Relaxed structures: Fm-3m TiC(100) on P213 CoSi(100)

2 cells of TiC(100) on 1 of CoSi(100), with [010] along [010]; the film is strained by +1.1% and +1.1% in the plane and −0.3% along its normal. The learned potential PET-MAD placed the film on the substrate, for up to three pairs of terminations. DFT then relaxed up to 6 Å on each side of the interface, with the rest of the substrate held and the rest of the film rigid, and the same atoms of each slab alone.

The interface (12 C, 12 Co, 12 Si and 12 Ti atoms), relaxed in r2SCAN+rVV10:
48
Lattice="4.3759 0 0 0 4.3759 0 0 0 38.4" pbc="T T F"
Si 2.671 2.561 7.026
Co 0.473 1.757 7.093
Si 0.418 3.941 7.669
Co 2.644 0.418 7.902
Si 3.968 1.772 9.168
Co 1.739 2.651 9.181
Si 1.769 0.405 9.983
Co 3.916 3.902 10.062
Co 0.455 1.722 11.314
Si 2.596 2.591 11.355
Co 2.644 0.456 12.215
Si 0.41 3.966 12.169
Si 3.966 1.778 13.537
Co 1.732 2.644 13.492
Si 1.783 0.404 14.353
Co 3.922 3.916 14.398
Co 0.463 1.705 15.674
Si 2.61 2.593 15.726
Si 0.398 3.954 16.545
Co 2.654 0.452 16.606
Co 1.724 2.684 17.809
Si 3.988 1.732 17.951
Si 1.727 0.577 18.781
Co 3.882 3.835 18.798
C 1.746 1.132 20.646
Ti 1.743 3.281 20.732
C 3.932 3.341 20.671
Ti 3.938 1.16 20.767
Ti 1.753 1.108 22.839
C 3.938 1.12 22.818
C 1.752 3.303 22.812
Ti 3.939 3.319 22.824
C 1.753 1.116 24.96
Ti 3.943 1.116 24.975
Ti 1.754 3.303 24.968
C 3.942 3.305 24.967
Ti 1.754 1.116 27.115
C 3.943 1.114 27.121
C 1.755 3.302 27.121
Ti 3.942 3.304 27.115
C 1.753 1.114 29.264
Ti 3.942 1.116 29.251
Ti 1.754 3.304 29.251
C 3.941 3.302 29.264
Ti 1.755 1.114 31.327
Ti 3.943 3.302 31.327
C 3.943 1.115 31.423
C 1.755 3.303 31.423

The strained slab of Fm-3m TiC(100) alone (12 C and 12 Ti atoms), relaxed in r2SCAN+rVV10:
24
Lattice="4.3759 0 0 0 4.3759 0 0 0 24" pbc="T T F"
C 1.778 1.087 6.623
C 3.966 3.275 6.623
Ti 3.966 1.087 6.713
Ti 1.778 3.275 6.713
Ti 1.778 1.087 8.791
C 3.966 1.087 8.772
C 1.778 3.275 8.772
Ti 3.966 3.275 8.791
C 1.778 1.087 10.917
Ti 3.966 1.087 10.93
Ti 1.778 3.275 10.93
C 3.966 3.275 10.917
Ti 1.778 1.088 13.074
C 3.967 1.086 13.08
C 1.779 3.274 13.08
Ti 3.966 3.276 13.074
C 1.777 1.086 15.223
Ti 3.966 1.087 15.21
Ti 1.778 3.276 15.21
C 3.965 3.274 15.223
Ti 1.778 1.086 17.286
Ti 3.966 3.274 17.286
C 3.966 1.087 17.382
C 1.778 3.275 17.382
